Relaxed surfaces of Rh4PtPd2 (R-3m)

Miller indices refer to the conventional cell with roughly a = 2.7 Å, c = 93.9 Å. A slab's termination, or an adsorbate's site, needn't be the most stable one. Unless it was free, the lattice is the bulk crystal's, which may come from another functional.

A (0001) slab (8 Pd, 4 Pt and 16 Rh atoms, net moment 0.4 μB), relaxed in r2SCAN:
28
Lattice="2.7163 0 0 -1.3582 2.3524 0 0 0 74.6395" pbc="T T F"
Pd 0 1.568 7.173
Pd 0 0 9.475
Pt 1.358 0.784 11.801
Rh 0 1.568 14.069
Rh 0 0 16.214
Rh 1.358 0.784 18.396
Rh 0 1.568 20.578
Rh 0 0 22.763
Rh 1.358 0.784 24.946
Rh 0 1.568 27.127
Rh 0 0 29.273
Pt 1.358 0.784 31.543
Pd 0 1.568 33.874
Pd 0 0 36.171
Pd 1.358 0.784 38.469
Pd 0 1.568 40.765
Pt 0 0 43.096
Rh 1.358 0.784 45.366
Rh 0 1.568 47.512
Rh 0 0 49.693
Rh 1.358 0.784 51.876
Rh 0 1.568 54.061
Rh 0 0 56.244
Rh 1.358 0.784 58.426
Rh 0 1.568 60.571
Pt 0 0 62.838
Pd 1.358 0.784 65.164
Pd 0 1.568 67.466
